Relaxed structures: P4/nmm LiOH(001) on Pm-3m SrTiO3(100)

5 cells of LiOH(001) on 4 of SrTiO3(100), with [2-10] along [010]; the film is strained by −0.4% and −0.4% in the plane and +0.6% along its normal. The learned potential PET-MAD placed the film on the substrate, for up to three pairs of terminations. DFT then relaxed up to 6 Å on each side of the interface, with the rest of the substrate held and the rest of the film rigid, and the same atoms of each slab alone.

The interface (50 H, 50 Li, 110 O, 20 Sr and 20 Ti atoms), relaxed in r2SCAN+rVV10:
250
Lattice="7.804 0 0 0 7.804 0 0 0 51.84" pbc="T T F"
O 1.989 0.035 6.522
O 5.891 0.035 6.522
O 0.046 1.979 6.528
O 3.948 1.979 6.528
O 1.989 3.937 6.522
O 5.891 3.937 6.522
O 0.046 5.881 6.528
O 3.948 5.881 6.528
Ti 1.89 1.905 6.616
Ti 5.792 1.905 6.616
Ti 1.89 5.806 6.616
Ti 5.792 5.806 6.616
Sr 3.867 3.886 8.356
Sr 7.769 3.886 8.356
Sr 3.867 7.787 8.356
Sr 7.769 7.787 8.356
O 1.97 1.957 8.457
O 5.872 1.957 8.457
O 1.97 5.859 8.457
O 5.872 5.859 8.457
O 1.979 0.001 10.408
O 5.881 0.001 10.408
Ti 1.908 1.948 10.424
Ti 5.81 1.948 10.424
O 0.022 1.952 10.407
O 3.924 1.952 10.407
O 1.979 3.902 10.408
O 5.881 3.902 10.408
Ti 1.908 5.85 10.424
Ti 5.81 5.85 10.424
O 0.022 5.854 10.407
O 3.924 5.854 10.407
Sr 0 0 12.346
Sr 3.902 0 12.346
O 1.951 1.951 12.346
O 5.853 1.951 12.346
Sr 0 3.902 12.346
Sr 3.902 3.902 12.346
O 1.951 5.853 12.346
O 5.853 5.853 12.346
O 1.951 0 14.297
O 5.853 0 14.297
O 0 1.951 14.297
Ti 1.951 1.951 14.297
O 3.902 1.951 14.297
Ti 5.853 1.951 14.297
O 1.951 3.902 14.297
O 5.853 3.902 14.297
O 0 5.853 14.297
Ti 1.951 5.853 14.297
O 3.902 5.853 14.297
Ti 5.853 5.853 14.297
Sr 0 0 16.248
Sr 3.902 0 16.248
O 1.951 1.951 16.248
O 5.853 1.951 16.248
Sr 0 3.902 16.248
Sr 3.902 3.902 16.248
O 1.951 5.853 16.248
O 5.853 5.853 16.248
O 1.951 0 18.199
O 5.853 0 18.199
O 0 1.951 18.199
Ti 1.951 1.951 18.199
O 3.902 1.951 18.199
Ti 5.853 1.951 18.199
O 1.951 3.902 18.199
O 5.853 3.902 18.199
O 0 5.853 18.199
Ti 1.951 5.853 18.199
O 3.902 5.853 18.199
Ti 5.853 5.853 18.199
Sr 3.893 0.002 20.107
O 5.83 1.921 20.139
Sr 0.004 3.907 20.102
Sr 3.895 3.903 20.113
O 1.944 5.868 20.143
O 5.853 5.863 20.139
Sr 0.005 7.8 20.116
O 1.984 1.947 20.151
O 0.01 1.955 22.037
O 5.833 3.891 22.04
O 1.951 0.012 22.139
Ti 5.854 1.949 22.113
Ti 1.939 1.958 22.138
O 1.968 3.906 22.088
Ti 1.952 5.855 22.144
O 3.895 5.875 22.085
Ti 5.842 5.859 22.11
O 7.8 5.858 22.097
O 5.854 7.792 22.128
O 3.903 1.926 22.164
Sr 7.761 3.929 23.81
Sr 0.017 0.019 23.935
Sr 3.917 3.887 23.911
Sr 3.892 7.789 23.891
O 5.967 1.963 24.015
O 5.809 5.754 24.027
O 1.882 2.006 24.091
O 1.956 5.853 24.052
H 5.296 2.004 25.413
H 6.236 6.391 25.378
H 2.76 5.453 25.485
H 1.86 1.12 25.55
H 0.962 2.988 25.774
O 6.549 6.841 26.229
O 4.838 2.057 26.31
O 3.329 5.168 26.257
O 1.781 0.577 26.38
O 0.38 3.503 26.364
Li 5.687 0.498 27.149
Li 6.5 2.796 27.128
Li 7.331 5.206 27.062
Li 4.931 5.969 27.064
Li 3.382 1.31 27.245
Li 4.156 3.627 27.157
Li 2.558 6.781 27.166
Li 0.223 7.55 27.185
Li 1.855 4.407 27.299
Li 1.047 2.019 27.548
O 5.762 4.423 27.888
O 1.016 5.985 28.015
O 4.147 7.494 27.997
O 7.207 1.251 28.1
O 2.661 2.874 28.157
H 5.795 4.458 28.848
H 7.063 1.215 29.049
H 0.962 5.997 28.974
H 4.19 7.436 28.955
H 2.778 2.918 29.109
H 1.853 0.466 29.531
H 4.938 2.056 29.529
H 0.269 3.616 29.53
H 3.378 5.196 29.529
H 6.517 6.744 29.529
O 1.83 0.495 30.49
O 4.951 2.055 30.49
O 0.269 3.616 30.49
O 3.39 5.177 30.49
O 6.512 6.738 30.49
Li 5.731 0.494 31.339
Li 3.39 1.275 31.34
Li 1.048 2.055 31.339
Li 6.511 2.836 31.34
Li 4.17 3.616 31.339
Li 1.829 4.397 31.34
Li 7.291 5.177 31.339
Li 4.95 5.957 31.34
Li 2.609 6.737 31.339
Li 0.268 7.518 31.34
O 7.291 1.275 32.19
O 2.609 2.836 32.19
O 5.73 4.397 32.19
O 1.048 5.958 32.19
O 4.17 7.519 32.19
H 7.292 1.277 33.154
H 2.609 2.838 33.154
H 5.731 4.398 33.154
H 1.048 5.959 33.154
H 4.17 7.52 33.154
H 1.831 0.496 33.636
H 4.952 2.057 33.636
H 0.27 3.617 33.636
H 3.392 5.178 33.636
H 6.513 6.739 33.636
O 1.83 0.495 34.6
O 4.951 2.055 34.6
O 0.269 3.616 34.6
O 3.39 5.177 34.6
O 6.512 6.738 34.6
Li 5.731 0.494 35.45
Li 1.048 2.055 35.45
Li 4.17 3.616 35.45
Li 7.291 5.177 35.45
Li 2.609 6.737 35.45
Li 3.39 1.275 35.451
Li 6.511 2.836 35.451
Li 1.829 4.397 35.451
Li 4.95 5.957 35.451
Li 0.268 7.518 35.451
O 7.291 1.275 36.3
O 2.609 2.836 36.3
O 5.73 4.397 36.3
O 1.048 5.958 36.3
O 4.17 7.519 36.3
H 7.292 1.277 37.264
H 2.609 2.838 37.264
H 5.731 4.398 37.264
H 1.048 5.959 37.264
H 4.17 7.52 37.264
H 1.831 0.496 37.747
H 4.952 2.057 37.747
H 0.27 3.617 37.747
H 3.392 5.178 37.747
H 6.513 6.739 37.747
O 1.83 0.495 38.711
O 4.951 2.055 38.711
O 0.269 3.616 38.711
O 3.39 5.177 38.711
O 6.512 6.738 38.711
Li 5.731 0.494 39.56
Li 3.39 1.275 39.561
Li 1.048 2.055 39.56
Li 6.511 2.836 39.561
Li 4.17 3.616 39.56
Li 1.829 4.397 39.561
Li 7.291 5.177 39.56
Li 4.95 5.957 39.561
Li 2.609 6.737 39.56
Li 0.268 7.518 39.561
O 7.291 1.275 40.41
O 2.609 2.836 40.41
O 5.73 4.397 40.41
O 1.048 5.958 40.41
O 4.17 7.519 40.41
H 7.284 1.273 41.37
H 2.602 2.834 41.37
H 5.724 4.394 41.37
H 1.041 5.955 41.37
H 4.163 7.516 41.37
H 1.827 0.487 41.855
H 4.949 2.048 41.855
H 0.266 3.609 41.855
H 3.388 5.17 41.855
H 6.51 6.731 41.855
O 1.839 0.493 42.814
O 4.961 2.054 42.814
O 0.279 3.615 42.814
O 3.4 5.176 42.814
O 6.522 6.736 42.814
Li 5.738 0.493 43.663
Li 3.398 1.274 43.664
Li 1.055 2.054 43.663
Li 6.519 2.834 43.664
Li 4.177 3.615 43.663
Li 1.837 4.395 43.664
Li 7.298 5.175 43.663
Li 4.958 5.956 43.664
Li 2.616 6.736 43.663
Li 0.276 7.517 43.664
O 7.3 1.273 44.51
O 2.618 2.834 44.51
O 5.739 4.395 44.51
O 1.057 5.956 44.51
O 4.178 7.516 44.51
H 7.299 1.268 45.466
H 2.617 2.828 45.466
H 5.738 4.389 45.466
H 1.056 5.95 45.466
H 4.178 7.511 45.466

The strained slab of P4/nmm LiOH(001) alone (50 H, 50 Li and 50 O atoms), relaxed in r2SCAN+rVV10:
150
Lattice="7.804 0 0 0 7.804 0 0 0 33.6" pbc="T T F"
H 1.829 0.488 6.784
H 4.95 2.048 6.784
H 0.268 3.609 6.784
H 3.39 5.17 6.784
H 6.511 6.731 6.784
O 1.829 0.491 7.74
O 4.951 2.052 7.74
O 0.268 3.613 7.74
O 3.39 5.174 7.74
O 6.511 6.734 7.74
Li 5.731 0.492 8.586
Li 3.389 1.272 8.587
Li 1.048 2.052 8.586
Li 6.511 2.833 8.587
Li 4.17 3.613 8.586
Li 1.829 4.394 8.587
Li 7.292 5.174 8.586
Li 4.95 5.955 8.587
Li 2.609 6.735 8.586
Li 0.268 7.515 8.587
O 7.293 1.272 9.435
O 2.611 2.833 9.435
O 5.732 4.394 9.435
O 1.05 5.955 9.435
O 4.172 7.515 9.435
H 7.284 1.268 10.395
H 2.602 2.829 10.395
H 5.723 4.39 10.395
H 1.041 5.95 10.395
H 4.162 7.511 10.395
H 1.826 0.493 10.881
H 4.948 2.054 10.881
H 0.265 3.614 10.881
H 3.387 5.175 10.881
H 6.508 6.736 10.881
O 1.831 0.493 11.84
O 4.952 2.054 11.84
O 0.27 3.615 11.84
O 3.391 5.176 11.84
O 6.513 6.737 11.84
Li 5.731 0.493 12.69
Li 3.391 1.274 12.691
Li 1.049 2.054 12.69
Li 6.512 2.834 12.691
Li 4.171 3.615 12.69
Li 1.83 4.395 12.691
Li 7.292 5.175 12.69
Li 4.951 5.956 12.691
Li 2.61 6.736 12.69
Li 0.269 7.517 12.691
O 7.292 1.274 13.54
O 2.61 2.835 13.54
O 5.731 4.396 13.54
O 1.049 5.956 13.54
O 4.17 7.517 13.54
H 7.293 1.275 14.504
H 2.61 2.836 14.504
H 5.732 4.397 14.504
H 1.049 5.958 14.504
H 4.171 7.519 14.504
H 1.832 0.494 14.987
H 4.953 2.055 14.987
H 0.271 3.616 14.987
H 3.393 5.177 14.987
H 6.514 6.737 14.987
O 1.831 0.493 15.951
O 4.952 2.054 15.951
O 0.27 3.615 15.951
O 3.391 5.176 15.951
O 6.513 6.737 15.951
Li 5.731 0.493 16.8
Li 3.391 1.274 16.801
Li 1.049 2.054 16.8
Li 6.512 2.834 16.801
Li 4.171 3.615 16.8
Li 1.83 4.395 16.801
Li 7.292 5.175 16.8
Li 4.951 5.956 16.801
Li 2.61 6.736 16.8
Li 0.269 7.517 16.801
O 7.292 1.274 17.65
O 2.61 2.835 17.65
O 5.731 4.396 17.65
O 1.049 5.956 17.65
O 4.17 7.517 17.65
H 7.293 1.275 18.614
H 2.61 2.836 18.614
H 5.732 4.397 18.614
H 1.049 5.958 18.614
H 4.171 7.519 18.614
H 1.832 0.494 19.097
H 4.953 2.055 19.097
H 0.271 3.616 19.097
H 3.393 5.177 19.097
H 6.514 6.737 19.097
O 1.831 0.493 20.061
O 4.952 2.054 20.061
O 0.27 3.615 20.061
O 3.391 5.176 20.061
O 6.513 6.737 20.061
Li 5.731 0.493 20.911
Li 3.391 1.274 20.912
Li 1.049 2.054 20.911
Li 6.512 2.834 20.912
Li 4.171 3.615 20.911
Li 1.83 4.395 20.912
Li 7.292 5.175 20.911
Li 4.951 5.956 20.912
Li 2.61 6.736 20.911
Li 0.269 7.517 20.912
O 7.292 1.274 21.761
O 2.61 2.835 21.761
O 5.731 4.396 21.761
O 1.049 5.956 21.761
O 4.17 7.517 21.761
H 7.285 1.271 22.721
H 2.603 2.832 22.721
H 5.724 4.393 22.721
H 1.042 5.954 22.721
H 4.164 7.514 22.721
H 1.828 0.486 23.205
H 4.95 2.047 23.205
H 0.267 3.608 23.205
H 3.389 5.168 23.205
H 6.511 6.729 23.205
O 1.84 0.492 24.165
O 4.962 2.053 24.165
O 0.28 3.613 24.165
O 3.401 5.174 24.165
O 6.523 6.735 24.165
Li 5.739 0.491 25.013
Li 3.398 1.272 25.014
Li 1.056 2.052 25.013
Li 6.52 2.833 25.014
Li 4.178 3.613 25.013
Li 1.838 4.394 25.014
Li 7.299 5.174 25.013
Li 4.959 5.955 25.014
Li 2.617 6.735 25.013
Li 0.277 7.515 25.014
O 7.301 1.272 25.86
O 2.619 2.833 25.86
O 5.74 4.394 25.86
O 1.058 5.954 25.86
O 4.179 7.515 25.86
H 7.3 1.266 26.816
H 2.618 2.827 26.816
H 5.739 4.388 26.816
H 1.057 5.949 26.816
H 4.178 7.51 26.816

The interface (50 H, 50 Li, 110 O, 20 Sr and 20 Ti atoms), relaxed in r2SCAN+rVV10:
250
Lattice="7.804 0 0 0 7.804 0 0 0 53.76" pbc="T T F"
O 1.948 1.948 7.41
O 5.85 1.948 7.41
O 1.948 5.85 7.41
O 5.85 5.85 7.41
Sr 0.004 0.002 7.619
Sr 3.906 0.002 7.619
Sr 0.004 3.904 7.619
Sr 3.906 3.904 7.619
Ti 1.952 1.952 9.311
Ti 5.854 1.952 9.311
Ti 1.952 5.854 9.311
Ti 5.854 5.854 9.311
O 3.901 1.949 9.356
O 7.803 1.949 9.356
O 1.95 3.9 9.355
O 5.852 3.9 9.355
O 3.901 5.851 9.356
O 7.803 5.851 9.356
O 1.95 7.802 9.355
O 5.852 7.802 9.355
O 1.95 1.949 11.322
O 5.852 1.949 11.322
O 1.95 5.851 11.322
O 5.852 5.851 11.322
Sr 0.002 0.001 11.364
Sr 3.904 0.001 11.364
Sr 0.002 3.903 11.364
Sr 3.904 3.903 11.364
O 1.951 0 13.257
O 5.853 0 13.257
O 0 1.951 13.257
Ti 1.951 1.951 13.257
O 3.902 1.951 13.257
Ti 5.853 1.951 13.257
O 1.951 3.902 13.257
O 5.853 3.902 13.257
O 0 5.853 13.257
Ti 1.951 5.853 13.257
O 3.902 5.853 13.257
Ti 5.853 5.853 13.257
Sr 0 0 15.208
Sr 3.902 0 15.208
O 1.951 1.951 15.208
O 5.853 1.951 15.208
Sr 0 3.902 15.208
Sr 3.902 3.902 15.208
O 1.951 5.853 15.208
O 5.853 5.853 15.208
O 1.951 0 17.159
O 5.853 0 17.159
O 0 1.951 17.159
Ti 1.951 1.951 17.159
O 3.902 1.951 17.159
Ti 5.853 1.951 17.159
O 1.951 3.902 17.159
O 5.853 3.902 17.159
O 0 5.853 17.159
Ti 1.951 5.853 17.159
O 3.902 5.853 17.159
Ti 5.853 5.853 17.159
Sr 0 0 19.11
Sr 3.902 0 19.11
O 1.951 1.951 19.11
O 5.853 1.951 19.11
Sr 0 3.902 19.11
Sr 3.902 3.902 19.11
O 1.951 5.853 19.11
O 5.853 5.853 19.11
O 0.004 1.849 21.032
Ti 5.854 1.97 21.015
O 5.947 3.896 21.043
O 3.894 5.75 21.036
Ti 5.856 5.873 21.016
O 2.043 7.796 21.044
O 5.754 7.798 21.034
Ti 1.942 1.96 21.072
O 3.91 2.04 21.076
O 1.855 3.894 21.079
Ti 1.965 5.867 21.074
O 7.792 5.941 21.075
O 1.943 1.893 23.028
O 5.925 1.928 22.981
O 1.954 5.874 23.032
O 5.783 5.855 22.981
Sr 0.055 0.009 23.08
Sr 3.86 0.031 23.074
Sr 0.029 3.938 23.078
Sr 3.855 3.919 23.092
Ti 5.822 1.97 24.782
Ti 5.883 5.905 24.785
O 3.974 1.915 24.867
O 1.945 3.856 24.85
O 5.846 3.878 24.851
O 7.728 5.816 24.876
O 5.861 7.783 24.879
O 0.024 1.93 24.982
Ti 1.869 2.045 24.969
O 3.876 5.832 24.98
Ti 2.022 5.944 24.984
O 1.946 7.758 24.978
H 7.491 0.742 26.53
H 3.426 2.02 26.483
H 0.502 5.498 26.485
H 5.844 3.869 26.576
H 4.173 6.861 26.566
O 1.308 5.57 27.045
O 2.63 2.103 27.058
O 7.376 0.721 27.488
O 4.317 6.91 27.521
O 5.85 3.82 27.551
Li 1.966 3.833 27.755
Li 3.491 0.639 28.228
Li 1.182 1.46 28.172
Li 2.715 6.171 28.235
Li 0.406 6.999 28.191
Li 5.851 7.723 28.232
Li 6.661 2.263 28.332
Li 4.287 3.048 28.286
Li 7.394 4.58 28.33
Li 5.042 5.369 28.368
O 0.547 3.095 28.941
O 3.361 4.536 28.974
O 4.998 1.489 29.1
O 6.712 6.157 29.103
O 1.94 7.726 29.088
H 0.794 3.175 29.867
H 3.128 4.42 29.899
H 1.909 7.738 30.048
H 4.957 1.434 30.058
H 6.766 6.232 30.059
H 7.402 0.708 30.531
H 2.759 2.168 30.534
H 5.825 3.798 30.532
H 1.12 5.429 30.533
H 4.258 6.905 30.531
O 7.397 0.681 31.491
O 2.715 2.242 31.491
O 5.837 3.803 31.491
O 1.154 5.364 31.491
O 4.276 6.924 31.491
Li 3.494 0.681 32.34
Li 1.153 1.462 32.341
Li 6.616 2.242 32.34
Li 4.275 3.022 32.341
Li 1.933 3.802 32.34
Li 7.396 4.583 32.341
Li 5.055 5.363 32.34
Li 2.714 6.144 32.341
Li 0.372 6.924 32.34
Li 5.836 7.705 32.341
O 5.055 1.462 33.19
O 0.372 3.023 33.19
O 3.494 4.583 33.19
O 6.615 6.144 33.19
O 1.933 7.705 33.19
H 5.055 1.463 34.155
H 0.373 3.024 34.155
H 3.494 4.585 34.155
H 6.616 6.146 34.155
H 1.934 7.707 34.155
H 7.398 0.682 34.637
H 2.716 2.243 34.637
H 5.838 3.804 34.637
H 1.155 5.365 34.637
H 4.277 6.925 34.637
O 7.397 0.681 35.601
O 2.715 2.242 35.601
O 5.837 3.803 35.601
O 1.154 5.364 35.601
O 4.276 6.924 35.601
Li 3.494 0.681 36.451
Li 1.153 1.462 36.452
Li 6.616 2.242 36.451
Li 4.275 3.022 36.452
Li 1.933 3.802 36.451
Li 7.396 4.583 36.452
Li 5.055 5.363 36.451
Li 2.714 6.144 36.452
Li 0.372 6.924 36.451
Li 5.836 7.705 36.452
O 5.055 1.462 37.301
O 0.372 3.023 37.301
O 3.494 4.583 37.301
O 6.615 6.144 37.301
O 1.933 7.705 37.301
H 5.055 1.463 38.265
H 0.373 3.024 38.265
H 3.494 4.585 38.265
H 6.616 6.146 38.265
H 1.934 7.707 38.265
H 7.398 0.682 38.748
H 2.716 2.243 38.748
H 5.838 3.804 38.748
H 1.155 5.365 38.748
H 4.277 6.925 38.748
O 7.397 0.681 39.712
O 2.715 2.242 39.712
O 5.837 3.803 39.712
O 1.154 5.364 39.712
O 4.276 6.924 39.712
Li 3.494 0.681 40.561
Li 1.153 1.462 40.562
Li 6.616 2.242 40.561
Li 4.275 3.022 40.562
Li 1.933 3.802 40.561
Li 7.396 4.583 40.562
Li 5.055 5.363 40.561
Li 2.714 6.144 40.562
Li 0.372 6.924 40.561
Li 5.836 7.705 40.562
O 5.055 1.462 41.411
O 0.372 3.023 41.411
O 3.494 4.583 41.411
O 6.615 6.144 41.411
O 1.933 7.705 41.411
H 5.048 1.459 42.371
H 0.366 3.02 42.371
H 3.487 4.581 42.371
H 6.609 6.142 42.371
H 1.926 7.702 42.371
H 7.395 0.674 42.855
H 2.712 2.235 42.855
H 5.834 3.796 42.855
H 1.152 5.356 42.855
H 4.273 6.917 42.855
O 7.407 0.68 43.815
O 2.725 2.241 43.815
O 5.846 3.801 43.815
O 1.164 5.362 43.815
O 4.285 6.923 43.815
Li 3.501 0.679 44.664
Li 1.161 1.46 44.665
Li 6.623 2.24 44.664
Li 4.283 3.021 44.665
Li 1.941 3.801 44.664
Li 7.404 4.582 44.665
Li 5.062 5.362 44.664
Li 2.722 6.142 44.665
Li 0.38 6.923 44.664
Li 5.844 7.703 44.665
O 5.064 1.46 45.511
O 0.381 3.021 45.511
O 3.503 4.581 45.511
O 6.625 6.142 45.511
O 1.942 7.703 45.511
H 5.063 1.454 46.466
H 0.38 3.015 46.466
H 3.502 4.576 46.466
H 6.623 6.137 46.466
H 1.941 7.697 46.466
